Relaxed surfaces of SbBiO3 (Pna21)

Miller indices refer to the conventional cell with roughly a = 5.6 Å, b = 12.7 Å, c = 5.0 Å. A slab's termination, or an adsorbate's site, needn't be the most stable one. Unless it was free, the lattice is the bulk crystal's, which may come from another functional.

A (011) slab (12 Bi, 36 O and 12 Sb atoms), relaxed in r2SCAN with the first 20 atoms held:
60
Lattice="5.5413 0 0 0 13.6296 0 0 0 26.9608" pbc="T T F"
Sb 3.206 4.466 11.926
Sb 5.106 11.28 11.926
O 4.975 3.508 11.951
O 3.337 10.323 11.951
O 2.239 3.089 12.932
O 0.531 9.904 12.932
Sb 2.335 0.518 13.072
Sb 0.435 7.333 13.072
O 4.095 5.362 13.501
O 4.217 12.177 13.501
O 1.325 5.598 13.595
O 1.446 12.413 13.595
O 0.566 1.195 13.75
O 2.205 8.01 13.75
Bi 0.365 3.656 13.865
Bi 2.406 10.471 13.865
O 3.302 0.822 14.75
O 5.01 7.637 14.75
Bi 3.135 6.584 15.035
Bi 5.177 13.399 15.035
Sb 3.298 6.46 7.142
Sb 5.014 13.275 7.142
O 4.991 5.475 7.239
O 3.321 12.289 7.239
Sb 2.425 2.585 8.324
Sb 0.345 9.399 8.324
O 2.354 5.223 8.354
O 0.416 12.038 8.354
O 4.247 0.835 8.526
O 4.065 7.65 8.526
O 1.495 0.872 8.816
O 1.276 7.687 8.816
O 0.687 3.295 9.139
Bi 0.403 5.645 9.085
O 2.083 10.11 9.139
Bi 2.368 12.46 9.085
O 3.364 2.838 10.055
O 4.948 9.653 10.055
Bi 5.263 1.746 10.189
Bi 3.049 8.56 10.189
Sb 3.162 2.496 16.438
Sb 5.15 9.311 16.438
O 4.962 1.657 16.614
O 3.35 8.472 16.614
O 2.173 1.213 17.549
O 0.598 8.028 17.549
Sb 0.388 5.54 17.748
Sb 2.382 12.355 17.748
O 3.984 3.419 18.14
O 4.328 10.234 18.14
O 1.233 3.781 18.382
O 1.538 10.596 18.382
Bi 0.312 1.806 18.514
O 2.164 6.164 18.453
Bi 2.458 8.621 18.514
O 0.607 12.978 18.453
O 4.89 5.82 19.37
O 3.422 12.635 19.37
Bi 3.108 4.646 19.573
Bi 5.204 11.461 19.573

A (010) slab (4 Bi, 12 O and 4 Sb atoms), relaxed in r2SCAN:
20
Lattice="5.0572 0 0 0 5.5413 0 0 0 25.6859" pbc="T T F"
O 1.407 0.328 7.228
O 0.213 3.158 7.525
Bi 2.074 2.213 7.887
Sb 0.146 4.93 8.371
O 1.45 4.181 9.649
O 1.67 1.466 9.823
Sb 0.484 2.35 11.229
Bi 2.577 5.151 11.267
O 0.886 0.575 12.114
O 1.917 3.3 12.169
O 4.445 2.242 13.516
O 3.415 4.967 13.572
Bi 0.048 0.39 14.419
Sb 3.013 3.191 14.457
O 4.199 4.075 15.863
O 3.979 1.361 16.037
Sb 2.675 0.611 17.315
Bi 4.603 3.328 17.799
O 2.742 2.383 18.161
O 3.936 5.214 18.458

A (001) slab (12 Bi, 36 O and 12 Sb atoms), relaxed in r2SCAN with the first 24 atoms held:
60
Lattice="5.5413 0 0 0 12.6567 0 0 0 29.2035" pbc="T T F"
Bi 2.406 1.588 11.859
Bi 5.177 4.741 11.859
Sb 3.206 7.949 12.287
Sb 0.435 11.036 12.287
O 4.975 7.069 12.666
O 2.205 11.916 12.666
O 4.095 9.365 13.417
O 1.325 9.62 13.417
O 2.239 7.044 13.732
O 5.01 11.941 13.732
Bi 0.365 7.916 14.388
Bi 3.135 11.069 14.388
Sb 5.106 1.62 14.816
Sb 2.335 4.708 14.816
O 3.337 0.74 15.194
O 0.566 5.588 15.194
O 4.217 3.037 15.945
O 1.446 3.291 15.945
O 0.531 0.715 16.261
O 3.302 5.613 16.261
Bi 2.406 1.588 16.916
Bi 5.177 4.741 16.916
Sb 3.206 7.949 17.344
Sb 0.435 11.036 17.344
Sb 3.177 7.929 7.244
Sb 0.407 11.056 7.244
O 4.859 6.981 7.671
O 2.088 12.004 7.671
O 1.253 9.519 8.161
O 4.023 9.466 8.161
O 2.232 7.087 8.782
O 5.003 11.898 8.782
Bi 0.29 7.882 9.263
Bi 3.06 11.103 9.263
Sb 5.092 1.555 9.758
Sb 2.321 4.774 9.758
O 3.334 0.698 10.205
O 0.564 5.631 10.205
O 4.25 2.991 10.958
O 1.48 3.338 10.958
O 0.527 0.683 11.255
O 3.297 5.645 11.255
O 4.959 7.088 17.798
O 2.188 11.897 17.798
O 4.076 9.372 18.521
O 1.305 9.613 18.521
O 2.246 7.06 18.864
O 5.016 11.925 18.864
Bi 0.308 7.958 19.482
Bi 3.079 11.027 19.482
Sb 5.2 1.386 19.747
Sb 2.43 4.942 19.747
O 3.39 0.703 20.243
O 0.619 5.626 20.243
O 4.385 2.889 21.048
O 1.614 3.439 21.048
O 0.709 0.655 21.215
O 3.48 5.673 21.215
Bi 2.463 1.706 21.843
Bi 5.233 4.622 21.843

A (021) slab (12 Bi, 36 O and 12 Sb atoms), relaxed in r2SCAN with the first 22 atoms held:
60
Lattice="5.5413 0 0 0 16.2016 0 0 0 28.2118" pbc="T T F"
O 0.531 12.532 11.998
O 2.205 10.482 12.232
Bi 3.135 8.745 13.048
O 5.01 9.835 13.08
Bi 2.406 12.804 13.055
O 4.975 3.538 13.156
O 4.217 14.542 13.201
Sb 2.335 0.351 13.362
Sb 3.206 4.461 13.41
O 1.446 14.741 13.36
O 2.239 2.852 13.974
O 0.566 0.802 14.207
Bi 0.365 3.124 15.03
Bi 5.177 15.267 15.023
O 3.302 0.156 15.056
O 3.337 10.06 15.131
O 4.095 4.863 15.177
O 1.325 5.061 15.335
Sb 0.435 6.873 15.337
Sb 5.106 10.983 15.385
O 0.531 9.374 15.949
O 2.205 7.325 16.182
O 3.1 0.558 7.022
Sb 4.851 1.37 7.329
O 0.264 15.943 7.85
Bi 2.146 16.064 8.737
O 4.19 1.786 9.152
O 4.951 6.575 9.264
Sb 2.363 3.556 9.463
Sb 3.267 7.554 9.519
O 1.502 1.681 9.581
O 2.288 5.962 10.161
O 0.611 3.934 10.402
Bi 5.157 2.199 11.031
Bi 0.365 6.208 11.084
O 3.324 3.376 11.179
O 4.097 8.119 11.229
O 3.333 13.172 11.202
O 1.333 8.192 11.437
Sb 0.451 9.994 11.355
Sb 5.042 14.091 11.447
Bi 3.188 5.581 16.919
O 4.993 6.707 17.025
Bi 2.404 9.568 16.973
O 4.906 0.359 17.15
O 4.258 11.311 17.219
Sb 3.123 1.253 17.275
Sb 2.357 13.374 17.4
O 1.472 11.549 17.512
O 2.15 15.88 17.917
O 0.584 13.834 18.255
Bi 5.179 12.062 18.931
O 3.387 13.233 19.048
Bi 0.292 16.126 18.985
O 3.939 1.704 19.117
Sb 0.353 3.671 19.054
O 1.198 1.896 19.284
O 2.099 4.322 19.725
Bi 3.062 2.75 20.724
O 4.929 3.746 20.74
